Relaxed structures: Pd(001) on KCl(110) (rock salt structure)

The metal film is strained to fit the substrate, and the learned potential PET-MAD placed it. DFT then relaxed the substrate's upper half and the film's two nearest planes, with the rest of the film rigid.

The interface (20 Cl, 20 K and 72 Pd atoms), relaxed in r2SCAN+rVV10:
112
Lattice="4.4089 6.2352 0 -13.2268 12.4703 0 0 0 26.1214" pbc="T T F"
K -2.206 3.114 5.544
K 2.203 3.114 5.544
Cl -2.202 6.231 5.5
Cl 2.207 6.231 5.5
K -6.615 9.35 5.544
K -2.206 9.35 5.544
Cl -11.02 12.466 5.5
Cl -6.611 12.466 5.5
Cl -2.202 12.466 5.5
K -6.615 15.585 5.544
K 0 0 7.645
Cl 0 3.118 7.645
K -4.409 6.235 7.645
K 0 6.235 7.645
Cl -8.818 9.353 7.645
Cl -4.409 9.353 7.645
Cl 0 9.353 7.645
K -8.818 12.47 7.645
K -4.409 12.47 7.645
Cl -8.818 15.588 7.645
Cl -6.59 6.243 9.904
Cl -2.221 6.215 9.926
Cl 2.195 6.223 9.886
Cl -11.026 12.462 9.901
Cl -6.612 12.477 9.875
K -2.253 3.103 10.036
K -6.592 9.362 10.001
K -2.22 9.351 9.998
K -11.013 15.565 9.985
K -6.64 15.592 9.974
K 0.025 6.188 12.01
K 4.376 6.207 12.003
K -8.785 12.454 11.999
K -4.419 12.503 11.981
K -4.422 6.24 12.073
Cl 0.021 3.048 12.216
Cl -8.861 9.381 12.187
Cl -4.352 9.434 12.312
Cl -0.209 9.288 12.443
Cl -8.828 15.549 12.369
Pd 0.282 2.417 14.625
Pd -9.24 9.686 14.616
Pd -3.872 10.384 14.646
Pd -0.687 7.948 14.696
Pd -1.168 10.763 14.723
Pd -10.251 15.224 14.68
Pd -7.525 15.589 14.659
Pd -2.869 4.853 14.791
Pd 2.498 5.544 14.796
Pd -6.091 7.268 14.797
Pd -3.386 7.593 14.791
Pd 2.014 8.291 14.764
Pd -6.566 10.046 14.758
Pd -7.047 12.802 14.806
Pd -0.19 5.188 14.855
Pd -12.432 12.118 14.871
Pd -9.756 12.455 14.864
Pd -4.362 13.155 14.879
Pd -0.8 0.885 16.689
Pd -1.294 3.611 16.702
Pd 1.404 3.951 16.681
Pd -4.485 6.049 16.7
Pd -1.78 6.432 16.69
Pd 0.91 6.765 16.706
Pd -7.668 8.502 16.705
Pd -4.965 8.835 16.684
Pd -2.276 9.183 16.675
Pd 0.41 9.518 16.679
Pd -10.841 10.854 16.687
Pd -8.16 11.226 16.691
Pd -5.458 11.572 16.705
Pd -2.764 11.895 16.674
Pd -11.345 13.726 16.687
Pd -8.64 14.045 16.689
Pd -5.96 14.406 16.678
Pd -9.139 16.769 16.691
Pd 0.296 2.419 18.611
Pd -2.888 4.843 18.611
Pd -0.194 5.19 18.611
Pd 2.501 5.536 18.611
Pd -6.072 7.268 18.611
Pd -3.378 7.615 18.611
Pd -0.684 7.961 18.611
Pd 2.011 8.307 18.611
Pd -9.256 9.693 18.611
Pd -6.562 10.039 18.611
Pd -3.868 10.386 18.611
Pd -1.173 10.732 18.611
Pd -12.441 12.118 18.611
Pd -9.746 12.464 18.611
Pd -7.052 12.811 18.611
Pd -4.358 13.157 18.611
Pd -10.236 15.235 18.611
Pd -7.542 15.582 18.611
Pd -0.806 0.86 20.557
Pd -1.296 3.631 20.557
Pd 1.398 3.977 20.557
Pd -4.48 6.056 20.557
Pd -1.786 6.402 20.557
Pd 0.909 6.749 20.557
Pd -7.664 8.481 20.557
Pd -4.97 8.827 20.557
Pd -2.276 9.173 20.557
Pd 0.419 9.52 20.557
Pd -10.849 10.905 20.557
Pd -8.154 11.252 20.557
Pd -5.46 11.598 20.557
Pd -2.766 11.945 20.557
Pd -11.338 13.677 20.557
Pd -8.644 14.023 20.557
Pd -5.95 14.369 20.557
Pd -9.134 16.794 20.557

The substrate's slab alone (20 Cl and 20 K atoms), relaxed in r2SCAN+rVV10:
40
Lattice="4.4089 6.2352 0 -13.2268 12.4703 0 0 0 26.1214" pbc="T T F"
K -2.206 3.114 5.544
K 2.203 3.114 5.544
Cl -2.202 6.231 5.5
Cl 2.207 6.231 5.5
K -6.615 9.35 5.544
K -2.206 9.35 5.544
Cl -11.02 12.466 5.5
Cl -6.611 12.466 5.5
Cl -2.202 12.466 5.5
K -6.615 15.585 5.544
K 0 0 7.645
Cl 0 3.118 7.645
K -4.409 6.235 7.645
K 0 6.235 7.645
Cl -8.818 9.353 7.645
Cl -4.409 9.353 7.645
Cl 0 9.353 7.645
K -8.818 12.47 7.645
K -4.409 12.47 7.645
Cl -8.818 15.588 7.645
K -2.19 3.118 9.91
Cl -2.203 6.234 9.908
Cl 2.205 6.234 9.91
K -6.612 9.349 9.93
K -2.205 9.35 9.931
Cl -11.022 12.469 9.91
Cl -6.613 12.468 9.911
Cl -2.204 12.466 9.909
K -11.018 15.588 9.93
K -6.615 15.585 9.927
K 0.002 0 12
Cl -0.003 3.118 12.03
K -4.408 6.227 11.998
K -0.001 6.24 12.001
Cl -8.819 9.348 12.035
Cl -4.42 9.342 12.028
Cl -0.012 9.355 12.046
K -8.818 12.464 12
K -4.406 12.465 12.001
Cl -8.82 15.586 12.028

The substrate's slab alone (20 Cl and 20 K atoms), relaxed in r2SCAN+rVV10:
40
Lattice="4.4089 6.2352 0 -13.2268 12.4703 0 0 0 26.1214" pbc="T T F"
K -2.206 3.114 5.544
K 2.203 3.114 5.544
Cl -2.202 6.231 5.5
Cl 2.207 6.231 5.5
K -6.615 9.35 5.544
K -2.206 9.35 5.544
Cl -11.02 12.466 5.5
Cl -6.611 12.466 5.5
Cl -2.202 12.466 5.5
K -6.615 15.585 5.544
K 0 0 7.645
Cl 0 3.118 7.645
K -4.409 6.235 7.645
K 0 6.235 7.645
Cl -8.818 9.353 7.645
Cl -4.409 9.353 7.645
Cl 0 9.353 7.645
K -8.818 12.47 7.645
K -4.409 12.47 7.645
Cl -8.818 15.588 7.645
K -2.204 3.118 9.85
K 2.205 3.118 9.85
Cl -6.613 6.235 9.85
Cl -2.204 6.235 9.85
Cl 2.205 6.235 9.85
K -6.613 9.353 9.85
K -2.204 9.353 9.85
Cl -11.022 12.47 9.85
Cl -6.613 12.47 9.85
K -6.613 15.588 9.85
K 0.001 0 11.95
K -4.408 6.235 11.95
K 0.001 6.235 11.95
K -8.817 12.47 11.95
K -4.408 12.47 11.95
Cl -0.002 3.113 11.988
Cl -8.82 9.348 11.988
Cl -4.411 9.348 11.988
Cl -0.002 9.348 11.988
Cl -8.82 15.583 11.988

The strained film alone (72 Pd atoms), relaxed in r2SCAN+rVV10:
72
Lattice="4.4089 6.2352 0 -13.2268 12.4703 0 0 0 26.1214" pbc="T T F"
Pd 0.28 2.409 14.28
Pd -2.904 4.833 14.28
Pd -0.21 5.18 14.28
Pd 2.484 5.526 14.28
Pd -6.089 7.258 14.28
Pd -3.394 7.605 14.28
Pd -0.7 7.951 14.28
Pd 1.994 8.297 14.28
Pd -9.273 9.683 14.28
Pd -6.579 10.029 14.28
Pd -3.884 10.376 14.28
Pd -1.19 10.722 14.28
Pd -12.457 12.108 14.28
Pd -9.763 12.454 14.28
Pd -7.068 12.801 14.28
Pd -4.374 13.147 14.28
Pd -10.253 15.225 14.28
Pd -7.558 15.572 14.28
Pd -0.822 0.85 16.193
Pd -1.312 3.621 16.193
Pd 1.383 3.968 16.193
Pd -4.496 6.046 16.193
Pd -1.802 6.393 16.193
Pd 0.893 6.739 16.193
Pd -7.68 8.471 16.193
Pd -4.986 8.817 16.193
Pd -2.292 9.164 16.193
Pd 0.403 9.51 16.193
Pd -10.864 10.896 16.193
Pd -8.17 11.242 16.193
Pd -5.476 11.589 16.193
Pd -2.781 11.935 16.193
Pd -11.354 13.667 16.193
Pd -8.66 14.013 16.193
Pd -5.966 14.36 16.193
Pd -9.15 16.785 16.193
Pd 0.281 2.41 18.11
Pd -2.903 4.835 18.11
Pd -0.209 5.181 18.11
Pd 2.486 5.528 18.11
Pd -6.087 7.26 18.11
Pd -3.393 7.606 18.11
Pd -0.698 7.952 18.11
Pd 1.996 8.299 18.11
Pd -9.271 9.684 18.11
Pd -6.577 10.031 18.11
Pd -3.883 10.377 18.11
Pd -1.188 10.724 18.11
Pd -12.456 12.109 18.11
Pd -9.761 12.456 18.11
Pd -7.067 12.802 18.11
Pd -4.373 13.148 18.11
Pd -10.251 15.227 18.11
Pd -7.557 15.573 18.11
Pd -0.821 0.851 20.056
Pd -1.311 3.622 20.056
Pd 1.384 3.969 20.056
Pd -4.495 6.047 20.056
Pd -1.801 6.394 20.056
Pd 0.894 6.74 20.056
Pd -7.679 8.472 20.056
Pd -4.985 8.818 20.056
Pd -2.291 9.165 20.056
Pd 0.404 9.511 20.056
Pd -10.864 10.897 20.056
Pd -8.169 11.243 20.056
Pd -5.475 11.59 20.056
Pd -2.78 11.936 20.056
Pd -11.353 13.668 20.056
Pd -8.659 14.014 20.056
Pd -5.965 14.361 20.056
Pd -9.149 16.785 20.056
